Relaxed structures from a DFT study of rutile TiO2 with 1 Si for Ti in 8 formula units; (001) film at +2% biaxial strain

They can include metastable forms, forms that only their symmetry keeps from distorting, and reference structures, such as a clean host or a free molecule. Many lattices were held, and may come from another functional. Learned potentials proposed many of the starting structures, and made any amorphous part.

A crystal, started in the rutile structure (Ti7SiO16), loosely relaxed in PBEsol while clamped as a (001) film:
{"group": "Cm", "cell": {"a": 9.283, "b": 11.539, "c": 6.545, "beta": 134.83}, "sites": [["O", "2a", 0.1273, 0.5, 0.8047], ["O", "2a", 0.1275, 0, 0.7985], ["O", "2a", 0.1276, 0, 0.1958], ["O", "2a", 0.1284, 0.5, 0.1986], ["O", "4b", 0.1253, 0.2519, 0.8045], ["O", "4b", 0.1261, 0.2511, 0.1945], ["O", "4b", 0.3137, 0.1123, 0.6905], ["O", "4b", 0.3212, 0.3717, 0.6952], ["O", "4b", 0.4313, 0.1258, 0.3047], ["O", "4b", 0.448, 0.3868, 0.3244], ["Si", "2a", 0.1269, 0, 0.5265], ["Ti", "2a", 0.1449, 0.5, 0.5127], ["Ti", "4b", 0.1019, 0.3766, 0.9724], ["Ti", "4b", 0.105, 0.2478, 0.4813], ["Ti", "4b", 0.1255, 0.1247, 0.0067]]}

A crystal, started in the rutile structure (Ti7SiO16), relaxed in PBEsol while clamped as a (001) film:
{"group": "C2", "cell": {"a": 13.251, "b": 6.545, "c": 6.583, "beta": 119.49}, "sites": [["O", "2a", 0, 0.3248, 0], ["O", "2a", 0, 0.928, 0], ["O", "2b", 0, 0.4343, 0.5], ["O", "2b", 0, 0.8271, 0.5], ["O", "4c", 0.1122, 0.6334, 0.2916], ["O", "4c", 0.1129, 0.6336, 0.9279], ["O", "4c", 0.1254, 0.1304, 0.4286], ["O", "4c", 0.1278, 0.1308, 0.8196], ["O", "4c", 0.2479, 0.4361, 0.7478], ["O", "4c", 0.2487, 0.8253, 0.7487], ["Si", "2a", 0, 0.657, 0], ["Ti", "2b", 0, 0.1238, 0.5], ["Ti", "4c", 0.1232, 0.6268, 0.6531], ["Ti", "4c", 0.1245, 0.1381, 0.1064], ["Ti", "4c", 0.2478, 0.6327, 0.2741]]}

A crystal, started in the rutile structure (Ti7SiO16), relaxed in r2SCAN+rVV10 while clamped as a (001) film:
{"group": "C2", "cell": {"a": 13.269, "b": 6.536, "c": 6.56, "beta": 119.36}, "sites": [["O", "2a", 0, 0.3237, 0], ["O", "2a", 0, 0.9274, 0], ["O", "2b", 0, 0.4337, 0.5], ["O", "2b", 0, 0.8271, 0.5], ["O", "4c", 0.1118, 0.6335, 0.2916], ["O", "4c", 0.1123, 0.6337, 0.9276], ["O", "4c", 0.126, 0.13, 0.4288], ["O", "4c", 0.1277, 0.1304, 0.8201], ["O", "4c", 0.2476, 0.4356, 0.7475], ["O", "4c", 0.2486, 0.8254, 0.7487], ["Si", "2a", 0, 0.6595, 0], ["Ti", "2b", 0, 0.1244, 0.5], ["Ti", "4c", 0.1231, 0.6269, 0.6508], ["Ti", "4c", 0.1244, 0.1385, 0.1083], ["Ti", "4c", 0.2472, 0.6328, 0.272]]}

A crystal, started in the rutile structure (Ti7SiO16), relaxed in LDA while clamped as a (001) film:
{"group": "C2", "cell": {"a": 13.15, "b": 6.495, "c": 6.506, "beta": 119.48}, "sites": [["O", "2a", 0, 0.3333, 0], ["O", "2a", 0, 0.9269, 0], ["O", "2b", 0, 0.4343, 0.5], ["O", "2b", 0, 0.8285, 0.5], ["O", "4c", 0.1128, 0.6325, 0.2962], ["O", "4c", 0.1139, 0.6326, 0.9281], ["O", "4c", 0.1252, 0.1314, 0.4274], ["O", "4c", 0.1282, 0.1315, 0.8207], ["O", "4c", 0.2488, 0.4365, 0.7478], ["O", "4c", 0.249, 0.8266, 0.7481], ["Si", "2a", 0, 0.6413, 0], ["Ti", "2b", 0, 0.1291, 0.5], ["Ti", "4c", 0.1236, 0.6301, 0.6474], ["Ti", "4c", 0.1241, 0.1345, 0.1091], ["Ti", "4c", 0.2474, 0.6323, 0.2709]]}
